Relaxed structures from a DFT study of MoO(NH)Cl adsorbed on Mo/N-terminated β-Mo2N(001)

They can include metastable forms and reference structures, such as a clean host or a free molecule. Learned potentials proposed many of the starting structures, and made any amorphous part.

A slab (ClHMo73N37O), relaxed in rev-vdW-DF2 with the first 72 atoms held:
113
Lattice="12.0037 0 0 -3.0009 9.0027 0 0 0 27.5" pbc="T T F"
Mo 1.511 1.5 6
Mo 7.512 1.5 6
Mo -1.49 4.501 6
Mo 4.511 4.501 6
Mo 1.51 7.502 6
Mo 7.512 7.502 6
N 0.01 0 6.094
N 6.012 0 6.094
N 3.011 3.001 6.094
N 9.013 3.001 6.094
N 0.01 6.002 6.094
N 6.012 6.002 6.094
Mo 4.511 1.5 6.189
Mo 10.513 1.5 6.189
Mo 1.511 4.501 6.189
Mo 7.512 4.501 6.189
Mo -1.49 7.502 6.189
Mo 4.511 7.502 6.189
Mo 3.011 0 7.997
Mo 9.013 0 7.997
Mo 0.01 3.001 7.997
Mo 6.012 3.001 7.997
Mo 3.011 6.002 7.997
Mo 9.013 6.002 7.997
N 1.511 1.5 8.091
N 7.512 1.5 8.091
N -1.49 4.501 8.091
N 4.511 4.501 8.091
N 1.51 7.502 8.091
N 7.512 7.502 8.091
Mo 0.01 0 8.185
Mo 6.012 0 8.185
Mo 3.011 3.001 8.185
Mo 9.013 3.001 8.185
Mo 0.01 6.002 8.185
Mo 6.012 6.002 8.185
Mo 4.511 1.5 9.993
Mo 10.513 1.5 9.993
Mo 1.511 4.501 9.993
Mo 7.512 4.501 9.993
Mo -1.49 7.502 9.993
Mo 4.511 7.502 9.993
N 3.011 0 10.088
N 9.013 0 10.088
N 0.01 3.001 10.088
N 6.012 3.001 10.088
N 3.011 6.002 10.088
N 9.013 6.002 10.088
Mo 1.511 1.5 10.182
Mo 7.512 1.5 10.182
Mo -1.49 4.501 10.182
Mo 4.511 4.501 10.182
Mo 1.51 7.502 10.182
Mo 7.512 7.502 10.182
Mo 0.01 0 11.99
Mo 6.012 0 11.99
Mo 3.011 3.001 11.99
Mo 9.013 3.001 11.99
Mo 0.01 6.002 11.99
Mo 6.012 6.002 11.99
N 4.511 1.5 12.084
N 10.513 1.5 12.084
N 1.511 4.501 12.084
N 7.512 4.501 12.084
N -1.49 7.502 12.084
N 4.511 7.502 12.084
Mo 3.011 0 12.178
Mo 9.013 0 12.178
Mo 0.01 3.001 12.178
Mo 6.012 3.001 12.178
Mo 3.011 6.002 12.178
Mo 9.013 6.002 12.178
N 0.007 0.003 14.044
N 3.028 2.985 14.043
Mo 1.494 1.487 14.13
N 9.001 3.01 14.053
Mo -1.488 4.529 14.14
N 0.022 5.993 14.052
N 6.008 6.004 14.056
Mo 1.515 7.47 14.114
Mo 7.532 7.513 14.146
N 3.013 9 14.05
Mo 4.555 1.535 14.242
Mo 7.509 1.5 14.163
Mo 1.516 4.479 14.249
Mo 4.525 4.492 14.156
Mo -1.526 7.479 14.24
Mo 10.514 1.515 14.257
Mo 7.487 4.484 14.256
Mo 4.507 7.5 14.263
Mo 6.03 0.015 16.044
Mo 9.009 -0.001 15.972
Mo 0.014 3.011 15.962
Mo 3.019 3.038 16.033
Mo 6.017 2.994 15.977
Mo 9.002 2.972 16.044
Mo 3.031 5.998 15.971
Mo 9.072 6.069 16.029
Mo -0.078 6.019 16.13
Mo 5.985 5.984 16.051
Mo 0.001 8.981 16.079
N 1.486 1.563 16.237
N 1.579 7.454 16.215
Mo -2.974 8.92 16.177
N 10.469 4.462 16.257
N 7.449 7.482 16.265
N 7.508 1.498 16.353
N 4.527 4.478 16.353
Mo -1.406 7.716 18.087
N -0.013 8.972 18.09
O 9.078 8.717 18.216
Cl -0.098 5.742 18.66
H 3.025 0.752 18.756

A slab (ClHMo73N37O), relaxed in rev-vdW-DF2 with the first 72 atoms held:
113
Lattice="12.0037 0 0 -3.0009 9.0027 0 0 0 27.5" pbc="T T F"
Mo 1.511 1.5 6
Mo 7.512 1.5 6
Mo -1.49 4.501 6
Mo 4.511 4.501 6
Mo 1.51 7.502 6
Mo 7.512 7.502 6
N 0.01 0 6.094
N 6.012 0 6.094
N 3.011 3.001 6.094
N 9.013 3.001 6.094
N 0.01 6.002 6.094
N 6.012 6.002 6.094
Mo 4.511 1.5 6.189
Mo 10.513 1.5 6.189
Mo 1.511 4.501 6.189
Mo 7.512 4.501 6.189
Mo -1.49 7.502 6.189
Mo 4.511 7.502 6.189
Mo 3.011 0 7.997
Mo 9.013 0 7.997
Mo 0.01 3.001 7.997
Mo 6.012 3.001 7.997
Mo 3.011 6.002 7.997
Mo 9.013 6.002 7.997
N 1.511 1.5 8.091
N 7.512 1.5 8.091
N -1.49 4.501 8.091
N 4.511 4.501 8.091
N 1.51 7.502 8.091
N 7.512 7.502 8.091
Mo 0.01 0 8.185
Mo 6.012 0 8.185
Mo 3.011 3.001 8.185
Mo 9.013 3.001 8.185
Mo 0.01 6.002 8.185
Mo 6.012 6.002 8.185
Mo 4.511 1.5 9.993
Mo 10.513 1.5 9.993
Mo 1.511 4.501 9.993
Mo 7.512 4.501 9.993
Mo -1.49 7.502 9.993
Mo 4.511 7.502 9.993
N 3.011 0 10.088
N 9.013 0 10.088
N 0.01 3.001 10.088
N 6.012 3.001 10.088
N 3.011 6.002 10.088
N 9.013 6.002 10.088
Mo 1.511 1.5 10.182
Mo 7.512 1.5 10.182
Mo -1.49 4.501 10.182
Mo 4.511 4.501 10.182
Mo 1.51 7.502 10.182
Mo 7.512 7.502 10.182
Mo 0.01 0 11.99
Mo 6.012 0 11.99
Mo 3.011 3.001 11.99
Mo 9.013 3.001 11.99
Mo 0.01 6.002 11.99
Mo 6.012 6.002 11.99
N 4.511 1.5 12.084
N 10.513 1.5 12.084
N 1.511 4.501 12.084
N 7.512 4.501 12.084
N -1.49 7.502 12.084
N 4.511 7.502 12.084
Mo 3.011 0 12.178
Mo 9.013 0 12.178
Mo 0.01 3.001 12.178
Mo 6.012 3.001 12.178
Mo 3.011 6.002 12.178
Mo 9.013 6.002 12.178
N 3.013 2.988 14.044
N 9.004 2.998 14.049
N 0.004 5.997 14.042
N 6.003 6.002 14.046
N 3.019 8.988 14.048
N 0.001 0 14.056
Mo -1.481 4.503 14.109
Mo 4.487 4.493 14.117
Mo 1.516 1.524 14.153
Mo 7.524 1.497 14.157
Mo 1.472 4.463 14.247
Mo 1.49 7.481 14.156
Mo 7.505 7.509 14.161
Mo 4.578 7.56 14.225
Mo 4.506 1.487 14.267
Mo 10.502 1.493 14.264
Mo 7.51 4.509 14.255
Mo -1.459 7.514 14.27
Mo 3.005 0.008 15.978
Mo 6.018 0.029 16.036
Mo 9.025 0.004 15.973
Mo -0.004 3.016 15.986
Mo 6.026 3.005 15.964
Mo 8.963 2.983 16.047
Mo 6.074 6.002 16.041
Mo 9.011 6.002 15.961
Mo -2.985 8.966 16.045
Mo 3.028 6.01 16.065
Mo 2.898 3.044 16.168
N 4.581 4.482 16.214
N 10.465 4.491 16.209
Mo 0.089 5.907 16.191
N 1.461 1.478 16.28
N 7.519 1.478 16.348
N 7.52 7.511 16.349
N 1.495 7.587 16.272
Mo 1.933 4.819 18.079
O 2.652 3.156 18.225
N 0.161 5.447 18.227
Cl 3.532 6.528 18.546
H -0.635 5.191 18.821

A slab (ClHMo73N37O), relaxed in rev-vdW-DF2 with the first 72 atoms held:
113
Lattice="12.0037 0 0 -3.0009 9.0027 0 0 0 27.5" pbc="T T F"
Mo 1.511 1.5 6
Mo 7.512 1.5 6
Mo -1.49 4.501 6
Mo 4.511 4.501 6
Mo 1.51 7.502 6
Mo 7.512 7.502 6
N 0.01 0 6.094
N 6.012 0 6.094
N 3.011 3.001 6.094
N 9.013 3.001 6.094
N 0.01 6.002 6.094
N 6.012 6.002 6.094
Mo 4.511 1.5 6.189
Mo 10.513 1.5 6.189
Mo 1.511 4.501 6.189
Mo 7.512 4.501 6.189
Mo -1.49 7.502 6.189
Mo 4.511 7.502 6.189
Mo 3.011 0 7.997
Mo 9.013 0 7.997
Mo 0.01 3.001 7.997
Mo 6.012 3.001 7.997
Mo 3.011 6.002 7.997
Mo 9.013 6.002 7.997
N 1.511 1.5 8.091
N 7.512 1.5 8.091
N -1.49 4.501 8.091
N 4.511 4.501 8.091
N 1.51 7.502 8.091
N 7.512 7.502 8.091
Mo 0.01 0 8.185
Mo 6.012 0 8.185
Mo 3.011 3.001 8.185
Mo 9.013 3.001 8.185
Mo 0.01 6.002 8.185
Mo 6.012 6.002 8.185
Mo 4.511 1.5 9.993
Mo 10.513 1.5 9.993
Mo 1.511 4.501 9.993
Mo 7.512 4.501 9.993
Mo -1.49 7.502 9.993
Mo 4.511 7.502 9.993
N 3.011 0 10.088
N 9.013 0 10.088
N 0.01 3.001 10.088
N 6.012 3.001 10.088
N 3.011 6.002 10.088
N 9.013 6.002 10.088
Mo 1.511 1.5 10.182
Mo 7.512 1.5 10.182
Mo -1.49 4.501 10.182
Mo 4.511 4.501 10.182
Mo 1.51 7.502 10.182
Mo 7.512 7.502 10.182
Mo 0.01 0 11.99
Mo 6.012 0 11.99
Mo 3.011 3.001 11.99
Mo 9.013 3.001 11.99
Mo 0.01 6.002 11.99
Mo 6.012 6.002 11.99
N 4.511 1.5 12.084
N 10.513 1.5 12.084
N 1.511 4.501 12.084
N 7.512 4.501 12.084
N -1.49 7.502 12.084
N 4.511 7.502 12.084
Mo 3.011 0 12.178
Mo 9.013 0 12.178
Mo 0.01 3.001 12.178
Mo 6.012 3.001 12.178
Mo 3.011 6.002 12.178
Mo 9.013 6.002 12.178
N 9.01 3.001 14.043
N 0.027 5.986 14.042
N 6.004 0 14.052
Mo 1.507 1.479 14.128
Mo 7.53 1.507 14.127
N 3.015 3.001 14.05
Mo 10.498 4.489 14.116
N 6.002 6.014 14.055
Mo 7.512 7.533 14.148
N -2.978 8.997 14.056
Mo 10.482 1.484 14.24
Mo 1.557 4.534 14.243
Mo 4.508 4.503 14.163
Mo -1.486 7.482 14.248
Mo 1.522 7.493 14.157
Mo 4.508 1.498 14.262
Mo 7.517 4.517 14.256
Mo 4.487 7.484 14.254
Mo 3.03 0.001 15.969
Mo 9.063 0.066 16.029
Mo 3.043 3.01 16.044
Mo 6.014 3.003 15.969
Mo 0.02 6.033 16.032
Mo 3.02 6.001 15.976
Mo 6.004 5.968 16.046
Mo 9.016 6.012 15.959
Mo 2.988 8.981 16.049
Mo 11.923 0.013 16.128
Mo 0.005 2.981 16.063
N 1.576 1.462 16.23
N 7.452 1.481 16.241
Mo 9.037 2.918 16.2
N -1.51 4.568 16.222
N 1.524 7.481 16.35
N 7.466 7.461 16.265
N 4.509 4.5 16.354
Mo 10.695 1.738 18.088
O 0.006 2.985 18.078
N 9.102 2.756 18.22
Cl 8.926 8.746 18.68
H 8.808 3.361 18.996

A slab (ClHMo73N37O), relaxed in rev-vdW-DF2 with the first 72 atoms held:
113
Lattice="12.0037 0 0 -3.0009 9.0027 0 0 0 27.5" pbc="T T F"
Mo 1.511 1.5 6
Mo 7.512 1.5 6
Mo -1.49 4.501 6
Mo 4.511 4.501 6
Mo 1.51 7.502 6
Mo 7.512 7.502 6
N 0.01 0 6.094
N 6.012 0 6.094
N 3.011 3.001 6.094
N 9.013 3.001 6.094
N 0.01 6.002 6.094
N 6.012 6.002 6.094
Mo 4.511 1.5 6.189
Mo 10.513 1.5 6.189
Mo 1.511 4.501 6.189
Mo 7.512 4.501 6.189
Mo -1.49 7.502 6.189
Mo 4.511 7.502 6.189
Mo 3.011 0 7.997
Mo 9.013 0 7.997
Mo 0.01 3.001 7.997
Mo 6.012 3.001 7.997
Mo 3.011 6.002 7.997
Mo 9.013 6.002 7.997
N 1.511 1.5 8.091
N 7.512 1.5 8.091
N -1.49 4.501 8.091
N 4.511 4.501 8.091
N 1.51 7.502 8.091
N 7.512 7.502 8.091
Mo 0.01 0 8.185
Mo 6.012 0 8.185
Mo 3.011 3.001 8.185
Mo 9.013 3.001 8.185
Mo 0.01 6.002 8.185
Mo 6.012 6.002 8.185
Mo 4.511 1.5 9.993
Mo 10.513 1.5 9.993
Mo 1.511 4.501 9.993
Mo 7.512 4.501 9.993
Mo -1.49 7.502 9.993
Mo 4.511 7.502 9.993
N 3.011 0 10.088
N 9.013 0 10.088
N 0.01 3.001 10.088
N 6.012 3.001 10.088
N 3.011 6.002 10.088
N 9.013 6.002 10.088
Mo 1.511 1.5 10.182
Mo 7.512 1.5 10.182
Mo -1.49 4.501 10.182
Mo 4.511 4.501 10.182
Mo 1.51 7.502 10.182
Mo 7.512 7.502 10.182
Mo 0.01 0 11.99
Mo 6.012 0 11.99
Mo 3.011 3.001 11.99
Mo 9.013 3.001 11.99
Mo 0.01 6.002 11.99
Mo 6.012 6.002 11.99
N 4.511 1.5 12.084
N 10.513 1.5 12.084
N 1.511 4.501 12.084
N 7.512 4.501 12.084
N -1.49 7.502 12.084
N 4.511 7.502 12.084
Mo 3.011 0 12.178
Mo 9.013 0 12.178
Mo 0.01 3.001 12.178
Mo 6.012 3.001 12.178
Mo 3.011 6.002 12.178
Mo 9.013 6.002 12.178
N 9.014 2.992 14.032
N 6.008 6.004 14.031
N 3.007 3 14.053
Mo -1.491 4.473 14.096
Mo 4.523 4.513 14.126
N 0.01 6 14.052
Mo 7.479 7.498 14.133
N -2.988 8.999 14.055
N 3.004 9.001 14.059
Mo 1.518 1.496 14.162
Mo 7.522 1.518 14.152
Mo 1.507 7.505 14.168
Mo -1.433 7.557 14.232
Mo 4.513 1.507 14.269
Mo 10.494 1.497 14.272
Mo 1.503 4.498 14.257
Mo 7.48 4.473 14.251
Mo 4.536 7.506 14.272
Mo 0.039 0.031 16.045
Mo 0.017 3.007 15.966
Mo 2.968 2.995 16.05
Mo 5.977 2.985 15.97
Mo 0.049 6.037 16.047
Mo 2.999 5.991 15.967
Mo 8.99 5.968 16.023
Mo 0.011 8.996 15.975
Mo 3.022 8.977 16.049
Mo 6.007 8.999 15.979
Mo 8.936 3.066 16.16
N -1.403 4.497 16.213
N 4.48 4.498 16.235
Mo 6.095 5.926 16.184
N 7.485 1.498 16.285
N 7.517 7.602 16.267
N 1.531 1.49 16.353
N 1.527 7.521 16.354
O 8.67 3.32 18.16
Mo 8.159 5.077 18.167
N 6.309 5.488 18.169
H 5.596 5.174 18.836
Cl 9.299 6.343 19.701

A slab (ClHMo73N37O), relaxed in rev-vdW-DF2 with the first 72 atoms held:
113
Lattice="12.0037 0 0 -3.0009 9.0027 0 0 0 27.5" pbc="T T F"
Mo 1.511 1.5 6
Mo 7.512 1.5 6
Mo -1.49 4.501 6
Mo 4.511 4.501 6
Mo 1.51 7.502 6
Mo 7.512 7.502 6
N 0.01 0 6.094
N 6.012 0 6.094
N 3.011 3.001 6.094
N 9.013 3.001 6.094
N 0.01 6.002 6.094
N 6.012 6.002 6.094
Mo 4.511 1.5 6.189
Mo 10.513 1.5 6.189
Mo 1.511 4.501 6.189
Mo 7.512 4.501 6.189
Mo -1.49 7.502 6.189
Mo 4.511 7.502 6.189
Mo 3.011 0 7.997
Mo 9.013 0 7.997
Mo 0.01 3.001 7.997
Mo 6.012 3.001 7.997
Mo 3.011 6.002 7.997
Mo 9.013 6.002 7.997
N 1.511 1.5 8.091
N 7.512 1.5 8.091
N -1.49 4.501 8.091
N 4.511 4.501 8.091
N 1.51 7.502 8.091
N 7.512 7.502 8.091
Mo 0.01 0 8.185
Mo 6.012 0 8.185
Mo 3.011 3.001 8.185
Mo 9.013 3.001 8.185
Mo 0.01 6.002 8.185
Mo 6.012 6.002 8.185
Mo 4.511 1.5 9.993
Mo 10.513 1.5 9.993
Mo 1.511 4.501 9.993
Mo 7.512 4.501 9.993
Mo -1.49 7.502 9.993
Mo 4.511 7.502 9.993
N 3.011 0 10.088
N 9.013 0 10.088
N 0.01 3.001 10.088
N 6.012 3.001 10.088
N 3.011 6.002 10.088
N 9.013 6.002 10.088
Mo 1.511 1.5 10.182
Mo 7.512 1.5 10.182
Mo -1.49 4.501 10.182
Mo 4.511 4.501 10.182
Mo 1.51 7.502 10.182
Mo 7.512 7.502 10.182
Mo 0.01 0 11.99
Mo 6.012 0 11.99
Mo 3.011 3.001 11.99
Mo 9.013 3.001 11.99
Mo 0.01 6.002 11.99
Mo 6.012 6.002 11.99
N 4.511 1.5 12.084
N 10.513 1.5 12.084
N 1.511 4.501 12.084
N 7.512 4.501 12.084
N -1.49 7.502 12.084
N 4.511 7.502 12.084
Mo 3.011 0 12.178
Mo 9.013 0 12.178
Mo 0.01 3.001 12.178
Mo 6.012 3.001 12.178
Mo 3.011 6.002 12.178
Mo 9.013 6.002 12.178
Mo 1.491 7.499 13.924
N 0.015 6.005 14.049
N 0.003 0.001 14.058
Mo 1.446 1.562 14.116
N 2.995 3.009 14.055
N 9.017 3 14.079
N 6.019 5.985 14.063
N 3.008 8.995 14.075
Mo 7.475 1.491 14.189
Mo -1.473 4.527 14.187
Mo 4.522 4.482 14.171
Mo 7.52 7.499 14.168
Mo 4.541 1.519 14.257
Mo 10.531 1.51 14.273
Mo 1.48 4.482 14.281
Mo 7.513 4.484 14.268
Mo -1.498 7.463 14.255
Mo 4.525 7.487 14.256
N 1.471 7.452 15.938
Mo 3.05 0.039 15.988
Mo 0.01 2.976 16
Mo 3.037 2.975 16.043
Mo 6.015 3.005 16.007
Mo 8.997 5.997 15.987
Mo 3.101 6.127 16.014
Mo -2.937 8.96 16.048
Mo 6.052 9.001 15.971
Mo 8.992 2.954 16.068
Mo -0.089 5.911 16.119
Mo 6.024 5.983 16.055
Mo 3.11 8.998 16.129
N 1.504 1.516 16.314
N 10.427 4.43 16.346
N 4.529 4.484 16.343
N 7.519 7.5 16.34
N 7.532 1.5 16.387
N 3.181 7.539 17.711
Mo 1.236 7.988 18.107
H 3.907 7.51 18.435
Cl 0.358 5.759 18.598
O 3.951 0.045 19.395
